Relaxed structures: Fm-3m AgBr(100) on I41/amd Mg2NF(001)

1 cell of AgBr(100) on 1 of Mg2NF(001), with [01-1] along [100]; the film is strained by +2.4% and +2.4% in the plane and −2.0% along its normal. The learned potential PET-MAD placed the film on the substrate, for up to three pairs of terminations. DFT then relaxed up to 6 Å on each side of the interface, with the rest of the substrate held and the rest of the film rigid, and the same atoms of each slab alone.

The interface (8 Ag, 8 Br, 8 F, 16 Mg and 8 N atoms), relaxed in r2SCAN+rVV10:
48
Lattice="4.1561 0 0 0 4.1561 0 0 0 53.76" pbc="T T F"
Mg 2.074 2.078 6.87
F 4.154 2.078 6.931
N 2.074 0 7.2
Mg 4.153 4.154 7.458
Mg 2.076 4.155 9.297
N 4.155 0 9.673
F 2.077 2.076 9.73
Mg 4.154 2.077 10.062
Mg 0 0 11.804
F 2.078 0 12.173
N 0 2.078 12.173
Mg 2.078 2.078 12.542
Mg 0 2.078 14.301
F 0 0 14.669
N 2.078 2.078 14.669
Mg 2.078 0 15.038
Mg 2.078 2.078 16.797
N 2.078 0 17.166
F 0 2.078 17.166
Mg 0 0 17.535
Mg 2.078 0 19.294
N 0 0 19.663
F 2.078 2.078 19.663
Mg 0 2.078 20.032
Mg 4.154 0 21.826
N 4.151 2.078 22.136
F 2.076 0 22.252
Mg 2.073 2.078 22.475
F 0.007 0 24.28
Mg 0.002 2.078 24.276
N 2.076 2.078 24.645
Mg 2.109 0 24.895
Ag 1.828 2.079 26.996
Br 3.94 4.155 27.295
Br 1.795 2.081 29.927
Ag 3.855 0.015 30.027
Ag 1.781 2.051 32.773
Br 3.86 4.13 32.773
Br 1.781 2.051 35.586
Ag 3.86 4.13 35.586
Ag 1.781 2.051 38.398
Br 3.86 4.13 38.398
Br 1.781 2.051 41.211
Ag 3.86 4.13 41.211
Br 3.866 4.141 43.972
Ag 1.794 2.064 44.141
Ag 3.863 4.142 46.716
Br 1.779 2.064 46.957

The strained slab of Fm-3m AgBr(100) alone (8 Ag and 8 Br atoms), relaxed in r2SCAN+rVV10:
16
Lattice="4.1561 0 0 0 4.1561 0 0 0 33.6" pbc="T T F"
Br 3.782 0.467 6.854
Ag 1.696 2.848 7.276
Ag 3.809 3.963 9.627
Br 1.728 1.897 9.829
Ag 1.713 1.95 12.581
Br 3.791 4.028 12.581
Br 1.713 1.95 15.393
Ag 3.791 4.028 15.393
Ag 1.713 1.95 18.206
Br 3.791 4.028 18.206
Br 1.713 1.95 21.019
Ag 3.791 4.028 21.019
Br 3.797 4.039 23.78
Ag 1.726 1.962 23.948
Ag 3.794 4.04 26.524
Br 1.711 1.962 26.765
